Relaxed structures: Pt(001) on SrO(001) (rock salt structure)

The metal film is strained to fit the substrate, and the learned potential PET-MAD placed it. DFT then relaxed the substrate's upper half and the film's two nearest planes, with the rest of the film rigid.

The substrate's slab alone (20 O and 20 Sr atoms), relaxed in r2SCAN+rVV10:
40
Lattice="3.6347 7.2695 0 -7.2695 3.6347 0 0 0 27.6906" pbc="T T F"
Sr 0 -0.001 5.5
Sr -3.635 3.634 5.5
Sr 0 3.634 5.5
Sr -3.635 7.269 5.5
Sr 0 7.269 5.5
O -1.817 1.817 5.555
O -5.452 5.451 5.555
O -1.817 5.451 5.555
O 1.817 5.451 5.555
O -1.817 9.086 5.555
O 0 0 8.036
Sr -1.817 1.817 8.036
O -3.635 3.635 8.036
O 0 3.635 8.036
Sr -5.452 5.452 8.036
Sr -1.817 5.452 8.036
Sr 1.817 5.452 8.036
O -3.635 7.27 8.036
O 0 7.27 8.036
Sr -1.817 9.087 8.036
Sr 0 0 10.616
O -1.817 1.817 10.644
Sr -3.635 3.635 10.616
Sr 0 3.634 10.616
O -5.452 5.452 10.644
O -1.817 5.452 10.644
O 1.817 5.452 10.644
Sr -3.635 7.269 10.616
Sr 0 7.269 10.616
O -1.817 9.086 10.644
O 0 0 13.1
O -3.635 3.634 13.1
O 0 3.634 13.1
O -3.635 7.269 13.1
O 0 7.269 13.1
Sr -1.817 1.817 13.16
Sr -5.452 5.452 13.16
Sr -1.817 5.452 13.16
Sr 1.817 5.452 13.16
Sr -1.817 9.087 13.16

The strained film alone (36 Pt atoms), relaxed in r2SCAN+rVV10:
36
Lattice="3.6347 7.2695 0 -7.2695 3.6347 0 0 0 27.6906" pbc="T T F"
Pt -1.408 2.47 15.302
Pt -3.831 3.682 15.302
Pt -6.254 4.893 15.302
Pt -0.196 4.893 15.302
Pt -2.619 6.105 15.302
Pt -5.043 7.317 15.302
Pt 1.015 7.317 15.302
Pt -1.408 8.528 15.302
Pt -3.831 9.74 15.302
Pt -0.802 0.655 17.291
Pt -3.225 1.866 17.291
Pt -5.648 3.078 17.291
Pt 0.41 3.078 17.291
Pt -2.013 4.29 17.291
Pt -4.436 5.501 17.291
Pt 1.622 5.501 17.291
Pt -0.802 6.713 17.291
Pt -3.225 7.924 17.291
Pt -1.406 2.475 19.302
Pt -3.83 3.687 19.302
Pt -6.253 4.898 19.302
Pt -0.195 4.898 19.302
Pt -2.618 6.11 19.302
Pt -5.041 7.321 19.302
Pt 1.017 7.321 19.302
Pt -1.406 8.533 19.302
Pt -3.83 9.744 19.302
Pt -0.801 0.658 21.265
Pt -3.224 1.869 21.265
Pt -5.647 3.081 21.265
Pt 0.411 3.081 21.265
Pt -2.012 4.292 21.265
Pt -4.435 5.504 21.265
Pt 1.623 5.504 21.265
Pt -0.801 6.715 21.265
Pt -3.224 7.927 21.265
